Relaxed point defects in Hg2SbF6 (P-1)

Each is one defect in a periodic cell, named by the atoms that it adds and removes. Nearby atoms may have rearranged, and its site needn't be the most stable one. Unless it was free, the lattice is the bulk crystal's, which may come from another functional.

One interstitial H atom (F48HHg16Sb8, charge +1), loosely relaxed in r2SCAN+rVV10:
73
Lattice="3.6766 5.1639 -9.3042 11.3431 0.0406 0.3031 -1.8541 -6.0819 -9.6611" pbc="T T T"
Hg 7.232 -0.704 -17.555
Hg 12.761 -0.669 -17.443
F 3.835 0.44 -15.629
F 9.497 0.61 -15.372
F 3.292 -2.401 -15.273
F 9.034 -2.476 -15.05
Hg 6.855 -0.418 -14.922
Hg 12.279 -0.664 -14.798
Hg 4.589 -1.085 -13.333
F 2.401 1.41 -13.346
Hg 10.108 -0.857 -13.044
F 7.943 1.083 -13.022
F -0.161 -3.628 -12.902
F 5.559 -3.766 -12.767
F 1.872 -1.874 -12.84
F 5.418 1.853 -12.663
F 7.53 -1.946 -12.648
F 11.179 1.98 -12.574
Sb 1.46 -3.499 -11.919
Sb 7.134 -3.569 -11.717
Sb 7.02 2.059 -11.664
Sb 12.688 2.218 -11.471
F 1.083 -5.133 -11.036
F 3.103 -3.352 -10.985
F 12.513 0.448 -10.87
F 2.989 2.306 -10.867
F 6.766 -5.205 -10.838
F 6.693 0.422 -10.766
F 8.75 -3.364 -10.748
Hg 4.174 -0.713 -10.709
F 8.65 2.266 -10.72
F 0.552 -2.482 -10.604
F 6.148 -2.566 -10.457
Hg 9.763 -0.696 -10.384
F 6.056 3.061 -10.383
F 11.673 3.059 -10.145
F 1.571 -3.93 -8.535
F 7.143 -3.966 -8.305
Hg 3.452 -0.195 -8.26
F 7.045 1.676 -8.219
F 12.639 1.587 -8.086
F 10.234 -3.258 -7.855
F 4.56 -3.147 -7.948
F 0.653 -1.337 -7.871
F 6.528 -1.319 -7.94
Hg 9.024 -0.159 -7.926
F 4.453 2.492 -7.928
F 6.445 4.321 -7.857
F 10.094 2.466 -7.694
F 12.117 4.241 -7.658
Sb 0.518 -3.096 -7.233
Sb 6.202 -2.945 -7.022
Sb 6.071 2.695 -6.961
Sb 11.743 2.61 -6.768
F 2.01 -2.802 -6.122
F 7.818 -2.739 -6.045
F 5.671 1.079 -6.022
F 7.652 2.892 -5.921
F 11.333 0.99 -5.839
F 13.374 2.737 -5.801
F 5.3 -1.946 -5.664
Hg 3.067 -0.015 -5.606
F 10.769 -2.292 -5.392
Hg 8.595 0.224 -5.318
H 10.414 -3.007 -4.563
Hg 0.897 -0.237 -3.852
Hg 6.33 -0.461 -3.743
F 4.181 1.596 -3.637
F 9.92 1.539 -3.409
F 3.724 -1.484 -3.296
F 9.407 -1.312 -3.045
Hg 0.445 -0.23 -1.195
Hg 5.991 -0.163 -1.11

One interstitial H atom (F48HHg16Sb8, charge -1), loosely relaxed in r2SCAN+rVV10:
73
Lattice="3.6766 5.1639 -9.3042 11.3431 0.0406 0.3031 -1.8541 -6.0819 -9.6611" pbc="T T T"
Hg 12.856 -0.703 -17.522
Hg 7.12 -0.586 -17.466
F 9.29 0.585 -15.495
F 3.797 0.694 -15.494
F 8.782 -2.463 -15.285
F 3.406 -2.355 -15.161
Hg 12.669 -0.3 -14.889
Hg 6.615 -0.36 -14.797
Hg 10.327 -1.098 -13.608
F 2.285 0.906 -13.139
Hg 4.644 -0.964 -13.024
F -0.072 -3.839 -12.947
F 8.08 1.168 -12.898
F 1.858 -1.989 -12.758
F 5.522 -3.748 -12.693
F 5.506 1.9 -12.728
F 7.571 -2.005 -12.646
F 11.131 1.761 -12.39
Sb 1.447 -3.6 -11.831
Sb 7.159 -3.626 -11.733
Sb 7.027 2.075 -11.602
Sb 12.767 1.943 -11.446
Hg 9.717 -0.724 -11.067
F 1.054 -5.238 -10.965
F 3.088 2.066 -10.852
F 6.805 -5.258 -10.845
F 8.805 -3.473 -10.798
F 3.004 -3.388 -10.77
F 6.641 0.405 -10.794
F 0.386 -2.606 -10.631
F 12.427 0.322 -10.532
F 8.56 2.252 -10.5
F 6.264 -2.602 -10.421
Hg 4.035 -0.796 -10.443
F 5.962 3.001 -10.344
F 11.884 2.995 -10.158
Hg 9.3 -0.208 -8.588
F 1.339 -3.928 -8.485
F 7.164 -4.001 -8.269
F 6.911 1.597 -8.172
F 4.62 -3.057 -8.135
F 0.744 -1.264 -8.131
Hg 3.435 -0.229 -7.984
F 12.851 1.711 -8.037
F 10.206 2.408 -7.969
F 6.721 -1.347 -7.866
F 10.124 -3.072 -7.775
F 4.385 2.539 -7.758
F 6.393 4.292 -7.837
F 12.102 4.326 -7.721
Sb 0.445 -2.884 -7.198
Sb 6.166 -2.965 -7.045
H 9.398 0.101 -6.885
Sb 6.065 2.69 -6.885
Sb 11.722 2.674 -6.873
F 2.082 -2.643 -6.271
F 7.726 2.828 -5.979
F 7.695 -2.907 -5.914
F 5.626 1.118 -5.904
F 11.358 1.065 -5.929
F 5.198 -1.959 -5.761
F 13.213 2.974 -5.724
F 10.887 -1.857 -5.532
Hg 8.289 -0.123 -5.499
Hg 3.053 0.174 -5.338
Hg 0.708 -0.505 -3.97
Hg 6.721 -0.464 -3.483
F 4.333 1.52 -3.452
F 9.886 1.496 -3.458
F 9.494 -1.633 -3.105
F 3.769 -1.435 -3.139
Hg 0.308 -0.317 -1.355
Hg 5.904 -0.318 -0.988

One interstitial H atom (F48HHg16Sb8, atomic moments summing to 0.7 μB), loosely relaxed in r2SCAN+rVV10:
73
Lattice="3.6766 5.1639 -9.3042 11.3431 0.0406 0.3031 -1.8541 -6.0819 -9.6611" pbc="T T T"
Hg 12.827 -0.683 -17.541
Hg 7.102 -0.527 -17.293
F 9.387 0.573 -15.456
F 3.8 0.692 -15.536
F 3.417 -2.351 -15.204
F 8.832 -2.44 -15.249
Hg 12.611 -0.257 -14.901
Hg 6.587 -0.339 -14.684
Hg 10.345 -1.149 -13.485
F 2.268 0.903 -13.152
Hg 4.451 -1.051 -13.076
F -0.035 -3.908 -12.955
F 8.072 1.09 -12.936
F 1.885 -2.052 -12.811
F 5.537 1.874 -12.766
F 5.483 -3.749 -12.744
F 7.538 -1.996 -12.701
F 11.112 1.768 -12.427
Sb 1.482 -3.645 -11.84
Sb 7.118 -3.615 -11.782
Sb 7.059 2.056 -11.644
Sb 12.745 1.964 -11.477
F 1.098 -5.268 -10.945
F 6.751 -5.236 -10.877
F 8.769 -3.463 -10.858
Hg 9.775 -0.768 -10.914
F 3.064 2.108 -10.888
F 3.049 -3.392 -10.809
F 6.655 0.409 -10.797
F 0.417 -2.631 -10.66
F 8.619 2.24 -10.583
F 6.223 -2.581 -10.475
F 12.401 0.356 -10.543
Hg 4.147 -0.751 -10.418
F 6.017 3.029 -10.409
F 11.85 3.032 -10.205
F 1.412 -3.921 -8.491
Hg 9.187 -0.177 -8.478
F 7.172 -3.955 -8.28
F 0.796 -1.267 -8.163
F 6.976 1.62 -8.204
F 4.602 -3.099 -8.078
Hg 3.429 -0.184 -7.97
F 12.854 1.73 -8.045
F 6.634 -1.318 -7.858
F 10.208 2.431 -7.937
F 6.458 4.298 -7.861
F 10.17 -3.077 -7.844
F 4.436 2.537 -7.808
F 12.108 4.33 -7.724
Sb 0.467 -2.881 -7.23
Sb 6.172 -2.959 -7.022
Sb 6.104 2.697 -6.917
Sb 11.741 2.684 -6.855
H 9.22 0.176 -6.724
F 2.079 -2.64 -6.256
F 7.747 2.837 -5.975
F 7.734 -2.822 -5.938
F 5.677 1.116 -5.942
F 11.371 1.064 -5.931
F 5.201 -1.987 -5.713
F 13.242 2.976 -5.719
F 10.878 -1.844 -5.588
Hg 3.024 0.16 -5.351
Hg 8.209 -0.105 -5.318
Hg 0.652 -0.559 -3.975
F 4.357 1.442 -3.456
F 9.831 1.481 -3.503
Hg 6.488 -0.532 -3.415
F 9.464 -1.624 -3.167
F 3.837 -1.474 -3.221
Hg 0.359 -0.297 -1.333
Hg 6.008 -0.346 -0.75
